Relaxed crystal structures

Y3Mg3N (Fd-3m), relaxed in r2SCAN:
{"group": "Fd-3m", "origin": 2, "cell": {"a": 13.602}, "sites": [["Y", "48f", 0.4448, 0.125, 0.125], ["Mg", "16c", 0, 0, 0], ["Mg", "32e", 0.2047, 0.2047, 0.2047], ["N", "16d", 0.5, 0.5, 0.5]]}

Y32N31 (Pm-3m), no spin, relaxed in r2SCAN:
{"group": "Pm-3m", "cell": {"a": 9.797}, "sites": [["Y", "6e", 0.2589, 0, 0], ["Y", "6f", 0.2508, 0.5, 0.5], ["Y", "12h", 0.252, 0.5, 0], ["Y", "8g", 0.2499, 0.2499, 0.2499], ["N", "3d", 0.5, 0, 0], ["N", "3c", 0, 0.5, 0.5], ["N", "1b", 0.5, 0.5, 0.5], ["N", "12i", 0, 0.2491, 0.2491], ["N", "12j", 0.5, 0.2497, 0.2497]]}

Y4Ga2N (I4/mmm), relaxed in r2SCAN:
{"group": "I4/mmm", "cell": {"a": 4.64, "c": 15.15}, "sites": [["Y", "4c", 0, 0.5, 0], ["Y", "4e", 0, 0, 0.1705], ["Ga", "4e", 0, 0, 0.3662], ["N", "2a", 0, 0, 0]]}

Y4ZnN3 (P63/mmc), relaxed in r2SCAN:
{"group": "P6_3/mmc", "cell": {"a": 3.477, "c": 26.244}, "sites": [["Y", "4e", 0, 0, 0.1582], ["Y", "4f", "1/3", "2/3", 0.0525], ["Zn", "2c", "1/3", "2/3", 0.25], ["N", "2a", 0, 0, 0], ["N", "4f", "1/3", "2/3", 0.6097]]}

Y4ZnN3 (P63/mmc), relaxed in PBEsol:
{"group": "P6_3/mmc", "cell": {"a": 3.444, "c": 26.098}, "sites": [["Y", "4e", 0, 0, 0.1576], ["Y", "4f", "1/3", "2/3", 0.0522], ["Zn", "2c", "1/3", "2/3", 0.25], ["N", "2a", 0, 0, 0], ["N", "4f", "1/3", "2/3", 0.6097]]}

Y5ThN6 (C2/m), relaxed in r2SCAN:
{"group": "C2/m", "cell": {"a": 6.061, "b": 10.501, "c": 6.058, "beta": 109.44}, "sites": [["Y", "2a", 0, 0, 0], ["Y", "4g", 0, 0.3311, 0], ["Y", "4h", 0, 0.1661, 0.5], ["Th", "2d", 0, 0.5, 0.5], ["N", "4i", 0.2487, 0, 0.7491], ["N", "8j", 0.2492, 0.1672, 0.249]]}

Y3GeN (Cmcm), relaxed in r2SCAN:
{"group": "Cmcm", "cell": {"a": 3.686, "b": 12.265, "c": 9.323}, "sites": [["Y", "4c", 0, 0.0562, 0.25], ["Y", "8f", 0, 0.3731, 0.0519], ["Ge", "4c", 0, 0.7462, 0.25], ["N", "4a", 0, 0, 0]]}

Y3InN (Cmcm), relaxed in r2SCAN:
{"group": "Cmcm", "cell": {"a": 3.621, "b": 12.943, "c": 9.788}, "sites": [["Y", "4c", 0, 0.0388, 0.25], ["Y", "8f", 0, 0.3782, 0.0402], ["In", "4c", 0, 0.7458, 0.25], ["N", "4a", 0, 0, 0]]}

Y6In2N (Fm-3m), relaxed in r2SCAN:
{"group": "Fm-3m", "cell": {"a": 9.72}, "sites": [["Y", "24e", 0.244, 0, 0], ["In", "8c", 0.25, 0.25, 0.25], ["N", "4a", 0, 0, 0]]}
